Relaxed structures from a DFT study of these cases:
- a 2-atom Ir cluster on Si(100)-(2×1), with one F on each dimer atom
- a single Ir adatom on Si(100)-(2×1), with one F on each dimer atom
- a 3-atom Ir cluster on Si(100)-(2×1), with one F on each dimer atom

They can include metastable forms and reference structures, such as a clean host or a free molecule. Learned potentials proposed many of the starting structures, and made any amorphous part.

A slab (F8H16IrSi56, net moment 1 μB), relaxed in r2SCAN+rVV10 with the first 32 atoms held:
81
Lattice="10.8715 0 0 0 10.8715 0 0 0 28.9" pbc="T T F"
H 0.805 0.806 2.004
H 6.239 0.804 2
H 1.912 1.913 2.004
H 7.349 1.915 2
H 3.523 3.524 2.004
H 8.957 3.522 2
H 4.63 4.631 2.004
H 10.067 4.632 2
H 0.803 6.24 2
H 6.241 6.242 2.004
H 7.348 7.349 2.004
H 1.914 7.35 2
H 3.521 8.958 2
H 8.959 8.96 2.004
H 4.631 10.068 2
H 10.066 10.067 2.004
Si 0 0.001 2.927
Si 5.435 0.001 2.927
Si 2.717 2.718 2.927
Si 8.153 2.718 2.927
Si 0 5.436 2.927
Si 5.435 5.436 2.927
Si 2.717 8.154 2.927
Si 8.153 8.154 2.927
Si 4.076 1.36 4.286
Si 9.512 1.36 4.286
Si 1.358 4.077 4.286
Si 6.794 4.077 4.286
Si 4.076 6.795 4.286
Si 9.512 6.795 4.286
Si 1.358 9.513 4.286
Si 6.794 9.513 4.286
Si 8.136 0.024 5.642
Si 10.862 2.732 5.648
Si 2.704 5.443 5.648
Si 8.155 5.418 5.625
Si 0.017 8.153 5.625
Si 5.411 8.173 5.642
Si 5.453 2.698 5.652
Si 2.738 10.853 5.652
Si 6.782 6.783 6.927
Si 9.527 9.527 6.93
Si 1.38 1.366 6.965
Si 4.069 4.054 6.967
Si 9.476 4.062 7.034
Si 1.373 6.83 7.03
Si 6.806 1.366 7.073
Si 4.069 9.501 7.075
Si 8.157 8.151 8.216
Si 2.591 2.84 8.303
Si 5.443 5.412 8.27
Si 10.747 5.562 8.321
Si 0.026 10.866 8.275
Si 5.464 10.844 8.431
Si 8.171 2.707 8.479
Si 2.727 8.131 8.478
Si 9.608 1.292 9.748
Si 6.735 4.108 9.74
Si 1.187 4.26 9.694
Si 4.147 6.696 9.746
Si 9.419 6.887 9.712
Si 6.878 9.429 9.681
Si 1.33 9.567 9.742
Si 4.586 0.86 10.426
Ir 2.803 2.605 10.608
Si 0.394 2.449 10.949
Si 3.012 5.023 10.948
Si 7.647 5.928 10.935
Si 5.948 7.651 10.926
Si 10.379 8.659 10.935
Si 8.656 10.359 10.927
Si 2.458 0.282 11.07
Si 5.129 3.003 11.065
F 10.751 2.743 12.431
F 2.73 5.522 12.438
F 8.087 5.553 12.426
F 5.566 8.085 12.419
F 10.752 8.218 12.427
F 8.222 10.738 12.421
F 5.479 3.286 12.599
F 2.174 10.795 12.601

A slab (F8H16IrSi56, net moment 1 μB), relaxed in PBEsol with the first 32 atoms held:
81
Lattice="10.8715 0 0 0 10.8715 0 0 0 28.9" pbc="T T F"
H 0.805 0.806 2.004
H 6.239 0.804 2
H 1.912 1.913 2.004
H 7.349 1.915 2
H 3.523 3.524 2.004
H 8.957 3.522 2
H 4.63 4.631 2.004
H 10.067 4.632 2
H 0.803 6.24 2
H 6.241 6.242 2.004
H 7.348 7.349 2.004
H 1.914 7.35 2
H 3.521 8.958 2
H 8.959 8.96 2.004
H 4.631 10.068 2
H 10.066 10.067 2.004
Si 0 0.001 2.927
Si 5.435 0.001 2.927
Si 2.717 2.718 2.927
Si 8.153 2.718 2.927
Si 0 5.436 2.927
Si 5.435 5.436 2.927
Si 2.717 8.154 2.927
Si 8.153 8.154 2.927
Si 4.076 1.36 4.286
Si 9.512 1.36 4.286
Si 1.358 4.077 4.286
Si 6.794 4.077 4.286
Si 4.076 6.795 4.286
Si 9.512 6.795 4.286
Si 1.358 9.513 4.286
Si 6.794 9.513 4.286
Si 8.135 0.025 5.638
Si 5.455 2.698 5.646
Si 10.862 2.732 5.646
Si 2.704 5.443 5.646
Si 8.155 5.42 5.624
Si 0.015 8.152 5.624
Si 5.41 8.173 5.638
Si 2.738 10.851 5.646
Si 6.78 6.785 6.923
Si 9.524 9.528 6.926
Si 1.381 1.364 6.957
Si 4.071 4.053 6.959
Si 9.474 4.059 7.027
Si 1.376 6.832 7.025
Si 6.81 1.371 7.063
Si 4.064 9.497 7.065
Si 8.149 8.158 8.214
Si 2.596 2.836 8.29
Si 5.443 5.414 8.264
Si 10.74 5.567 8.305
Si 0.024 10.865 8.267
Si 5.454 10.854 8.406
Si 8.171 2.709 8.474
Si 2.725 8.133 8.473
Si 9.609 1.296 9.736
Si 6.734 4.11 9.731
Si 1.185 4.261 9.678
Si 4.142 6.696 9.735
Si 9.417 6.889 9.701
Si 6.862 9.446 9.669
Si 1.328 9.57 9.733
Si 4.588 0.856 10.412
Ir 2.808 2.609 10.596
Si 0.406 2.436 10.936
Si 3.017 5.018 10.937
Si 7.639 5.936 10.915
Si 5.943 7.657 10.905
Si 10.371 8.667 10.916
Si 8.651 10.365 10.906
Si 2.447 0.292 11.058
Si 5.127 3.006 11.054
F 10.757 2.735 12.425
F 2.723 5.529 12.43
F 8.076 5.569 12.42
F 5.564 8.08 12.412
F 10.737 8.23 12.42
F 8.227 10.741 12.413
F 5.492 3.259 12.599
F 2.194 10.792 12.601

A slab (F8H16IrSi56, net moment 1 μB), relaxed in rev-vdW-DF2 with the first 32 atoms held:
81
Lattice="10.8715 0 0 0 10.8715 0 0 0 28.9" pbc="T T F"
H 0.805 0.806 2.004
H 6.239 0.804 2
H 1.912 1.913 2.004
H 7.349 1.915 2
H 3.523 3.524 2.004
H 8.957 3.522 2
H 4.63 4.631 2.004
H 10.067 4.632 2
H 0.803 6.24 2
H 6.241 6.242 2.004
H 7.348 7.349 2.004
H 1.914 7.35 2
H 3.521 8.958 2
H 8.959 8.96 2.004
H 4.631 10.068 2
H 10.066 10.067 2.004
Si 0 0.001 2.927
Si 5.435 0.001 2.927
Si 2.717 2.718 2.927
Si 8.153 2.718 2.927
Si 0 5.436 2.927
Si 5.435 5.436 2.927
Si 2.717 8.154 2.927
Si 8.153 8.154 2.927
Si 4.076 1.36 4.286
Si 9.512 1.36 4.286
Si 1.358 4.077 4.286
Si 6.794 4.077 4.286
Si 4.076 6.795 4.286
Si 9.512 6.795 4.286
Si 1.358 9.513 4.286
Si 6.794 9.513 4.286
Si 8.153 5.42 5.635
Si 0.015 8.155 5.635
Si 8.136 0.024 5.652
Si 5.452 2.7 5.662
Si 10.866 2.729 5.66
Si 2.708 5.439 5.66
Si 5.411 8.172 5.652
Si 2.736 10.855 5.662
Si 6.778 6.781 6.949
Si 1.385 1.368 6.992
Si 4.067 4.049 6.994
Si 9.473 4.058 7.046
Si 1.377 6.833 7.043
Si 9.528 9.53 6.951
Si 6.806 1.368 7.088
Si 4.067 9.501 7.089
Si 8.154 8.153 8.243
Si 5.44 5.411 8.305
Si 10.741 5.566 8.33
Si 0.026 10.868 8.308
Si 2.599 2.833 8.352
Si 8.172 2.707 8.504
Si 2.728 8.132 8.504
Si 5.452 10.856 8.45
Si 1.174 4.27 9.731
Si 9.421 6.885 9.744
Si 6.87 9.437 9.71
Si 9.607 1.297 9.787
Si 6.74 4.106 9.779
Si 4.141 6.699 9.786
Si 1.331 9.564 9.78
Si 4.618 0.825 10.498
Ir 2.814 2.605 10.673
Si 0.384 2.461 11.004
Si 2.99 5.042 11.004
Si 7.651 5.928 10.98
Si 5.944 7.658 10.97
Si 10.38 8.655 10.981
Si 8.65 10.363 10.97
Si 2.465 0.27 11.122
Si 5.151 2.986 11.119
F 10.716 2.78 12.49
F 8.108 5.548 12.483
F 2.674 5.574 12.494
F 5.555 8.101 12.475
F 10.758 8.198 12.483
F 8.206 10.751 12.477
F 5.525 3.259 12.668
F 2.188 10.764 12.668

A slab (F8H16Ir2Si56), relaxed in r2SCAN+rVV10 with the first 32 atoms held:
82
Lattice="10.8715 0 0 0 10.8715 0 0 0 28.9" pbc="T T F"
H 0.805 0.806 2.004
H 6.239 0.804 2
H 1.912 1.913 2.004
H 7.349 1.915 2
H 3.523 3.524 2.004
H 8.957 3.522 2
H 4.63 4.631 2.004
H 10.067 4.632 2
H 0.803 6.24 2
H 6.241 6.242 2.004
H 7.348 7.349 2.004
H 1.914 7.35 2
H 3.521 8.958 2
H 8.959 8.96 2.004
H 4.631 10.068 2
H 10.066 10.067 2.004
Si 0 0.001 2.927
Si 5.435 0.001 2.927
Si 2.717 2.718 2.927
Si 8.153 2.718 2.927
Si 0 5.436 2.927
Si 5.435 5.436 2.927
Si 2.717 8.154 2.927
Si 8.153 8.154 2.927
Si 4.076 1.36 4.286
Si 9.512 1.36 4.286
Si 1.358 4.077 4.286
Si 6.794 4.077 4.286
Si 4.076 6.795 4.286
Si 9.512 6.795 4.286
Si 1.358 9.513 4.286
Si 6.794 9.513 4.286
Si 0.046 2.71 5.625
Si 2.698 5.445 5.635
Si 5.426 8.173 5.635
Si 8.161 10.825 5.624
Si 2.724 0.008 5.655
Si 5.462 2.694 5.666
Si 8.178 5.41 5.666
Si 10.863 8.148 5.655
Si 6.774 1.22 7.01
Si 1.37 1.379 7.018
Si 4.074 4.103 6.968
Si 9.65 4.098 7.01
Si 1.328 6.782 7.028
Si 6.768 6.797 6.968
Si 4.089 9.543 7.028
Si 9.493 9.501 7.018
Si 8.222 2.649 8.16
Si 5.088 5.783 8.292
Si 8.176 8.053 8.35
Si 2.516 8.355 8.294
Si 10.712 0.16 8.363
Si 2.818 2.695 8.35
Si 0.138 5.363 8.522
Si 5.508 10.733 8.521
Si 6.683 4.189 8.786
Si 1.191 9.681 9.7
Si 4.166 1.344 9.767
Si 9.528 6.706 9.767
Si 3.756 7.116 9.764
Si 1.622 4.021 9.876
Si 6.851 9.25 9.875
Si 9.561 1.31 10.179
Ir 7.885 2.988 10.46
Ir 5.831 5.04 10.695
Si 2.331 0.446 10.97
Si 10.426 8.541 10.97
Si 0.694 2.223 11.12
Si 5.51 2.795 11.105
Si 3.386 5.214 11.051
Si 8.075 5.364 11.106
Si 5.658 7.486 11.05
Si 8.649 10.177 11.12
F 0.09 8.14 12.422
F 2.731 10.781 12.422
F 2.807 5.483 12.518
F 5.389 8.064 12.518
F 5.459 2.164 12.57
F 8.705 5.417 12.571
F 0.447 2.618 12.651
F 8.253 10.424 12.651

A slab (F8H16Ir2Si56), relaxed in r2SCAN+rVV10 with the first 32 atoms held:
82
Lattice="10.8715 0 0 0 10.8715 0 0 0 28.9" pbc="T T F"
H 0.805 0.806 2.004
H 6.239 0.804 2
H 1.912 1.913 2.004
H 7.349 1.915 2
H 3.523 3.524 2.004
H 8.957 3.522 2
H 4.63 4.631 2.004
H 10.067 4.632 2
H 0.803 6.24 2
H 6.241 6.242 2.004
H 7.348 7.349 2.004
H 1.914 7.35 2
H 3.521 8.958 2
H 8.959 8.96 2.004
H 4.631 10.068 2
H 10.066 10.067 2.004
Si 0 0.001 2.927
Si 5.435 0.001 2.927
Si 2.717 2.718 2.927
Si 8.153 2.718 2.927
Si 0 5.436 2.927
Si 5.435 5.436 2.927
Si 2.717 8.154 2.927
Si 8.153 8.154 2.927
Si 4.076 1.36 4.286
Si 9.512 1.36 4.286
Si 1.358 4.077 4.286
Si 6.794 4.077 4.286
Si 4.076 6.795 4.286
Si 9.512 6.795 4.286
Si 1.358 9.513 4.286
Si 6.794 9.513 4.286
Si 8.143 0.012 5.632
Si 5.427 2.713 5.625
Si 10.859 2.736 5.649
Si 8.174 5.431 5.628
Si 2.697 5.452 5.657
Si 0.032 8.114 5.651
Si 5.418 8.178 5.652
Si 2.724 10.863 5.666
Si 6.792 6.783 6.928
Si 9.523 9.498 6.918
Si 1.335 1.358 6.979
Si 6.782 1.375 6.994
Si 4.051 4.059 6.954
Si 9.548 4.13 7.035
Si 1.364 6.774 7.107
Si 4.083 9.521 7.083
Si 8.211 8.101 8.244
Si 2.708 2.702 8.321
Si 8.119 2.794 8.323
Si 5.42 5.439 8.255
Si 10.833 10.845 8.302
Si 5.499 0.025 8.453
Si 0.035 5.385 8.537
Si 2.716 8.17 8.479
Si 9.255 1.191 9.554
Si 4.074 1.389 9.738
Si 6.745 4.13 9.691
Si 4.12 6.723 9.727
Si 6.825 9.308 9.665
Si 9.484 6.835 9.762
Si 1.309 9.583 9.76
Si 1.401 3.915 9.858
Ir 7.328 0.416 10.563
Si 4.966 3.215 10.933
Si 3.23 4.924 10.945
Si 7.671 5.889 10.939
Si 2.365 0.407 11.014
Si 5.923 7.566 10.97
Si 10.505 8.547 11.048
Si 0.887 2.229 11.554
Ir 9.575 1.607 11.713
Si 9.002 10.283 11.817
F 5.408 2.826 12.428
F 2.931 5.399 12.443
F 8.079 5.434 12.423
F 0.256 7.897 12.378
F 2.942 10.649 12.374
F 5.55 8.008 12.46
F 1.691 2.849 12.818
F 8.549 9.653 13.218

A slab (F8H16Ir2Si56), relaxed in r2SCAN+rVV10 with the first 32 atoms held:
82
Lattice="10.8715 0 0 0 10.8715 0 0 0 28.9" pbc="T T F"
H 0.805 0.806 2.004
H 6.239 0.804 2
H 1.912 1.913 2.004
H 7.349 1.915 2
H 3.523 3.524 2.004
H 8.957 3.522 2
H 4.63 4.631 2.004
H 10.067 4.632 2
H 0.803 6.24 2
H 6.241 6.242 2.004
H 7.348 7.349 2.004
H 1.914 7.35 2
H 3.521 8.958 2
H 8.959 8.96 2.004
H 4.631 10.068 2
H 10.066 10.067 2.004
Si 0 0.001 2.927
Si 5.435 0.001 2.927
Si 2.717 2.718 2.927
Si 8.153 2.718 2.927
Si 0 5.436 2.927
Si 5.435 5.436 2.927
Si 2.717 8.154 2.927
Si 8.153 8.154 2.927
Si 4.076 1.36 4.286
Si 9.512 1.36 4.286
Si 1.358 4.077 4.286
Si 6.794 4.077 4.286
Si 4.076 6.795 4.286
Si 9.512 6.795 4.286
Si 1.358 9.513 4.286
Si 6.794 9.513 4.286
Si 5.44 2.722 5.631
Si 10.861 2.701 5.638
Si 2.723 5.441 5.628
Si 2.703 10.862 5.64
Si 8.131 0.024 5.654
Si 8.164 5.444 5.656
Si 0.02 8.131 5.659
Si 5.441 8.163 5.652
Si 9.504 9.511 6.941
Si 1.329 1.33 6.986
Si 6.766 1.395 7.047
Si 9.505 4.042 7.009
Si 4.089 4.091 6.952
Si 1.397 6.762 7.047
Si 6.844 6.851 7.003
Si 4.045 9.501 7.01
Si 2.711 2.718 8.258
Si 5.463 5.465 8.267
Si 10.819 10.825 8.322
Si 5.283 0.102 8.354
Si 8.066 2.816 8.445
Si 0.111 5.273 8.353
Si 2.813 8.066 8.445
Si 8.194 8.221 8.37
Si 9.662 6.657 9.599
Si 3.969 1.454 9.749
Si 9.504 1.48 9.662
Si 1.471 9.499 9.661
Si 6.634 9.69 9.679
Si 1.453 3.965 9.765
Si 6.754 4.257 9.786
Si 4.254 6.752 9.79
Ir 10.355 10.367 10.698
Ir 8.405 8.397 10.778
Si 2.186 0.417 10.98
Si 0.422 2.172 10.991
Si 4.961 3.241 10.955
Si 3.249 4.955 10.963
Si 7.901 5.973 10.998
Si 5.978 7.877 11.015
Si 10.762 8.091 11.138
Si 8.099 10.757 11.189
F 0.643 7.467 12.393
F 2.643 0.085 12.473
F 7.514 0.605 12.481
F 0.094 2.623 12.485
F 5.334 2.835 12.456
F 2.857 5.322 12.468
F 8.206 5.386 12.452
F 5.421 8.114 12.493

A slab (F8H16Ir2Si56), relaxed in r2SCAN+rVV10 with the first 32 atoms held:
82
Lattice="10.8715 0 0 0 10.8715 0 0 0 28.9" pbc="T T F"
H 0.805 0.806 2.004
H 6.239 0.804 2
H 1.912 1.913 2.004
H 7.349 1.915 2
H 3.523 3.524 2.004
H 8.957 3.522 2
H 4.63 4.631 2.004
H 10.067 4.632 2
H 0.803 6.24 2
H 6.241 6.242 2.004
H 7.348 7.349 2.004
H 1.914 7.35 2
H 3.521 8.958 2
H 8.959 8.96 2.004
H 4.631 10.068 2
H 10.066 10.067 2.004
Si 0 0.001 2.927
Si 5.435 0.001 2.927
Si 2.717 2.718 2.927
Si 8.153 2.718 2.927
Si 0 5.436 2.927
Si 5.435 5.436 2.927
Si 2.717 8.154 2.927
Si 8.153 8.154 2.927
Si 4.076 1.36 4.286
Si 9.512 1.36 4.286
Si 1.358 4.077 4.286
Si 6.794 4.077 4.286
Si 4.076 6.795 4.286
Si 9.512 6.795 4.286
Si 1.358 9.513 4.286
Si 6.794 9.513 4.286
Si 2.731 0.019 5.623
Si 2.704 5.417 5.623
Si 10.851 8.141 5.623
Si 5.454 8.167 5.623
Si 8.146 0.011 5.67
Si 5.445 2.712 5.671
Si 10.861 2.725 5.671
Si 8.16 5.426 5.67
Si 1.167 6.605 6.944
Si 4.267 9.704 6.944
Si 1.366 1.344 6.979
Si 4.068 4.093 6.98
Si 6.78 6.803 6.979
Si 9.526 9.505 6.979
Si 6.814 1.379 7.087
Si 9.492 4.058 7.087
Si 2.717 8.155 7.725
Si 2.717 2.718 8.314
Si 5.339 5.534 8.329
Si 8.153 8.154 8.315
Si 0.096 10.775 8.329
Si 8.153 2.718 8.506
Si 5.524 0.09 8.611
Si 10.782 5.347 8.61
Ir 1.583 7.013 9.326
Ir 3.852 9.295 9.325
Si 9.618 1.254 9.742
Si 6.688 4.183 9.742
Si 4.044 1.469 9.826
Si 1.39 3.968 9.826
Si 9.404 6.828 9.827
Si 3.988 6.889 9.819
Si 1.447 9.42 9.819
Si 6.902 9.48 9.827
Si 2.297 0.404 11.04
Si 0.539 2.108 11.007
Si 4.894 3.329 11.007
Si 3.136 5.034 11.039
Si 7.546 5.974 11.009
Si 5.843 7.731 11.043
Si 10.463 8.576 11.043
Si 8.76 10.334 11.008
F 0.131 2.449 12.517
F 5.302 2.99 12.517
F 7.889 5.562 12.517
F 8.418 10.745 12.517
F 2.703 0.109 12.558
F 2.731 5.329 12.557
F 5.547 8.137 12.561
F 10.759 8.17 12.561

A slab (F8H16Ir2Si56), relaxed in r2SCAN+rVV10 with the first 32 atoms held:
82
Lattice="10.8715 0 0 0 10.8715 0 0 0 28.9" pbc="T T F"
H 0.805 0.806 2.004
H 6.239 0.804 2
H 1.912 1.913 2.004
H 7.349 1.915 2
H 3.523 3.524 2.004
H 8.957 3.522 2
H 4.63 4.631 2.004
H 10.067 4.632 2
H 0.803 6.24 2
H 6.241 6.242 2.004
H 7.348 7.349 2.004
H 1.914 7.35 2
H 3.521 8.958 2
H 8.959 8.96 2.004
H 4.631 10.068 2
H 10.066 10.067 2.004
Si 0 0.001 2.927
Si 5.435 0.001 2.927
Si 2.717 2.718 2.927
Si 8.153 2.718 2.927
Si 0 5.436 2.927
Si 5.435 5.436 2.927
Si 2.717 8.154 2.927
Si 8.153 8.154 2.927
Si 4.076 1.36 4.286
Si 9.512 1.36 4.286
Si 1.358 4.077 4.286
Si 6.794 4.077 4.286
Si 4.076 6.795 4.286
Si 9.512 6.795 4.286
Si 1.358 9.513 4.286
Si 6.794 9.513 4.286
Si 5.442 2.721 5.627
Si 10.861 2.705 5.639
Si 2.719 5.443 5.627
Si 2.704 10.862 5.638
Si 8.131 0.023 5.652
Si 8.161 5.441 5.654
Si 0.021 8.133 5.653
Si 5.439 8.163 5.653
Si 4.09 4.092 6.949
Si 9.509 9.511 6.94
Si 1.335 1.335 6.987
Si 6.764 1.395 7.045
Si 9.501 4.044 7.016
Si 1.393 6.765 7.046
Si 6.844 6.846 7.005
Si 4.043 9.502 7.016
Si 2.719 2.721 8.256
Si 5.459 5.462 8.269
Si 10.827 10.829 8.317
Si 5.287 0.103 8.354
Si 8.06 2.813 8.448
Si 0.103 5.285 8.355
Si 2.811 8.063 8.448
Si 8.205 8.207 8.361
Si 9.5 1.481 9.671
Si 9.675 6.637 9.651
Si 1.476 9.498 9.678
Si 6.626 9.687 9.676
Si 3.97 1.458 9.756
Si 1.456 3.969 9.758
Si 6.743 4.255 9.797
Si 4.252 6.745 9.798
Ir 10.341 10.351 10.669
Ir 8.386 8.39 10.752
Si 2.179 0.424 10.982
Si 0.424 2.175 10.984
Si 4.953 3.242 10.967
Si 3.241 4.953 10.969
Si 7.873 5.979 11.018
Si 5.976 7.871 11.023
Si 10.752 8.097 11.165
Si 8.094 10.753 11.182
F 0.617 7.505 12.444
F 2.625 0.096 12.479
F 7.519 0.615 12.469
F 0.094 2.623 12.479
F 5.326 2.833 12.466
F 2.833 5.324 12.468
F 8.163 5.407 12.48
F 5.412 8.142 12.492

A slab (F8H16Ir2Si56), relaxed in PBEsol with the first 32 atoms held:
82
Lattice="10.8715 0 0 0 10.8715 0 0 0 28.9" pbc="T T F"
H 0.805 0.806 2.004
H 6.239 0.804 2
H 1.912 1.913 2.004
H 7.349 1.915 2
H 3.523 3.524 2.004
H 8.957 3.522 2
H 4.63 4.631 2.004
H 10.067 4.632 2
H 0.803 6.24 2
H 6.241 6.242 2.004
H 7.348 7.349 2.004
H 1.914 7.35 2
H 3.521 8.958 2
H 8.959 8.96 2.004
H 4.631 10.068 2
H 10.066 10.067 2.004
Si 0 0.001 2.927
Si 5.435 0.001 2.927
Si 2.717 2.718 2.927
Si 8.153 2.718 2.927
Si 0 5.436 2.927
Si 5.435 5.436 2.927
Si 2.717 8.154 2.927
Si 8.153 8.154 2.927
Si 4.076 1.36 4.286
Si 9.512 1.36 4.286
Si 1.358 4.077 4.286
Si 6.794 4.077 4.286
Si 4.076 6.795 4.286
Si 9.512 6.795 4.286
Si 1.358 9.513 4.286
Si 6.794 9.513 4.286
Si 8.129 0.026 5.648
Si 5.441 2.721 5.624
Si 10.862 2.704 5.636
Si 2.72 5.442 5.624
Si 0.024 8.13 5.649
Si 5.44 8.162 5.65
Si 2.704 10.863 5.635
Si 8.161 5.442 5.65
Si 4.092 4.093 6.946
Si 9.51 9.512 6.925
Si 1.336 1.337 6.984
Si 6.763 1.395 7.04
Si 9.497 4.04 7.006
Si 1.394 6.763 7.041
Si 6.849 6.851 7
Si 4.039 9.498 7.006
Si 5.273 0.111 8.338
Si 2.72 2.722 8.251
Si 0.111 5.271 8.339
Si 5.463 5.465 8.26
Si 10.827 10.828 8.305
Si 8.051 2.822 8.439
Si 2.819 8.054 8.439
Si 8.209 8.214 8.353
Si 9.495 1.483 9.649
Si 9.684 6.636 9.63
Si 3.966 1.455 9.75
Si 1.479 9.493 9.655
Si 6.626 9.693 9.65
Si 1.453 3.964 9.753
Si 6.749 4.267 9.79
Si 4.263 6.751 9.79
Ir 10.344 10.352 10.647
Ir 8.39 8.393 10.738
Si 4.954 3.247 10.944
Si 3.246 4.954 10.945
Si 2.169 0.42 10.969
Si 0.42 2.165 10.971
Si 7.881 5.99 11.006
Si 5.987 7.878 11.011
Si 10.756 8.098 11.155
Si 8.095 10.758 11.168
F 2.628 0.098 12.473
F 7.528 0.601 12.48
F 0.095 2.625 12.474
F 5.32 2.845 12.457
F 2.845 5.319 12.459
F 8.158 5.412 12.479
F 0.603 7.52 12.461
F 5.415 8.14 12.488

A slab (F8H16Ir2Si56), relaxed in rev-vdW-DF2 with the first 32 atoms held:
82
Lattice="10.8715 0 0 0 10.8715 0 0 0 28.9" pbc="T T F"
H 0.805 0.806 2.004
H 6.239 0.804 2
H 1.912 1.913 2.004
H 7.349 1.915 2
H 3.523 3.524 2.004
H 8.957 3.522 2
H 4.63 4.631 2.004
H 10.067 4.632 2
H 0.803 6.24 2
H 6.241 6.242 2.004
H 7.348 7.349 2.004
H 1.914 7.35 2
H 3.521 8.958 2
H 8.959 8.96 2.004
H 4.631 10.068 2
H 10.066 10.067 2.004
Si 0 0.001 2.927
Si 5.435 0.001 2.927
Si 2.717 2.718 2.927
Si 8.153 2.718 2.927
Si 0 5.436 2.927
Si 5.435 5.436 2.927
Si 2.717 8.154 2.927
Si 8.153 8.154 2.927
Si 4.076 1.36 4.286
Si 9.512 1.36 4.286
Si 1.358 4.077 4.286
Si 6.794 4.077 4.286
Si 4.076 6.795 4.286
Si 9.512 6.795 4.286
Si 1.358 9.513 4.286
Si 6.794 9.513 4.286
Si 5.447 2.723 5.636
Si 10.861 2.701 5.646
Si 2.721 5.448 5.636
Si 2.699 10.862 5.645
Si 8.139 0.014 5.663
Si 8.159 5.442 5.668
Si 0.013 8.139 5.663
Si 5.441 8.16 5.668
Si 1.344 1.346 7.009
Si 9.495 4.027 7.028
Si 4.101 4.102 6.963
Si 6.855 6.856 7.037
Si 4.025 9.497 7.027
Si 9.503 9.503 6.984
Si 6.782 1.395 7.053
Si 1.395 6.783 7.054
Si 5.277 0.115 8.332
Si 2.732 2.733 8.281
Si 0.112 5.28 8.333
Si 5.468 5.468 8.302
Si 8.2 8.204 8.44
Si 10.831 10.83 8.352
Si 8.081 2.785 8.497
Si 2.784 8.083 8.496
Si 9.558 1.473 9.746
Si 9.716 6.577 9.724
Si 1.474 9.56 9.747
Si 6.583 9.709 9.704
Si 4.009 1.471 9.767
Si 1.468 4.009 9.766
Si 6.752 4.241 9.831
Si 4.24 6.753 9.83
Ir 10.243 10.243 10.682
Ir 8.276 8.274 10.839
Si 2.238 0.493 11.036
Si 0.491 2.236 11.036
Si 4.961 3.249 11.003
Si 3.246 4.963 11.002
Si 7.931 5.88 11.088
Si 5.881 7.933 11.084
Si 10.671 8.024 11.284
Si 8.02 10.669 11.275
F 2.699 0.148 12.542
F 7.471 0.603 12.549
F 0.146 2.697 12.543
F 5.325 2.829 12.519
F 8.203 5.245 12.546
F 2.825 5.329 12.517
F 5.239 8.221 12.536
F 0.599 7.487 12.568

A slab (F8H16Ir3Si56), relaxed in r2SCAN+rVV10 with the first 32 atoms held:
83
Lattice="10.8715 0 0 0 10.8715 0 0 0 28.9" pbc="T T F"
H 0.805 0.806 2.004
H 6.239 0.804 2
H 1.912 1.913 2.004
H 7.349 1.915 2
H 3.523 3.524 2.004
H 8.957 3.522 2
H 4.63 4.631 2.004
H 10.067 4.632 2
H 0.803 6.24 2
H 6.241 6.242 2.004
H 7.348 7.349 2.004
H 1.914 7.35 2
H 3.521 8.958 2
H 8.959 8.96 2.004
H 4.631 10.068 2
H 10.066 10.067 2.004
Si 0 0.001 2.927
Si 5.435 0.001 2.927
Si 2.717 2.718 2.927
Si 8.153 2.718 2.927
Si 0 5.436 2.927
Si 5.435 5.436 2.927
Si 2.717 8.154 2.927
Si 8.153 8.154 2.927
Si 4.076 1.36 4.286
Si 9.512 1.36 4.286
Si 1.358 4.077 4.286
Si 6.794 4.077 4.286
Si 4.076 6.795 4.286
Si 9.512 6.795 4.286
Si 1.358 9.513 4.286
Si 6.794 9.513 4.286
Si 5.446 2.699 5.64
Si 8.148 5.431 5.619
Si 2.662 5.462 5.644
Si 0.014 8.135 5.645
Si 8.173 10.837 5.612
Si 2.729 0.007 5.656
Si 0.026 2.724 5.67
Si 5.425 8.188 5.668
Si 4.011 4.052 6.914
Si 6.819 1.28 6.967
Si 1.454 1.417 7.033
Si 9.512 4.112 6.991
Si 6.794 6.784 6.958
Si 9.517 9.482 6.968
Si 1.333 6.811 7.087
Si 4.094 9.572 7.077
Si 0.037 0 8.243
Si 5.34 5.452 8.218
Si 8.172 2.685 8.303
Si 8.171 8.1 8.325
Si 10.777 5.457 8.446
Si 2.73 8.2 8.434
Si 5.371 0.14 8.513
Si 2.883 2.711 8.495
Si 6.224 3.557 9.265
Si 1.308 4.048 9.644
Si 9.62 1.323 9.68
Si 4.075 6.75 9.712
Si 6.741 9.339 9.686
Si 1.438 9.697 9.726
Si 9.399 6.797 9.847
Ir 7.323 0.784 9.984
Ir 4.633 1.869 10.121
Si 2.569 0.827 10.575
Si 0.564 2.207 10.907
Si 10.494 8.66 10.909
Si 2.717 5.323 10.984
Si 5.821 7.655 11.022
Si 8.632 10.16 11.14
Ir 6.35 4.037 11.457
Si 7.639 6.078 11.453
Si 4.09 3.592 11.739
Si 6.433 1.774 11.806
F 1.942 6.165 12.107
F 0.241 2.506 12.448
F 5.272 8.188 12.431
F 0.011 8.335 12.424
F 8.507 10.261 12.728
F 8.241 6.585 12.856
F 3.631 3.171 13.212
F 6.351 1.203 13.275
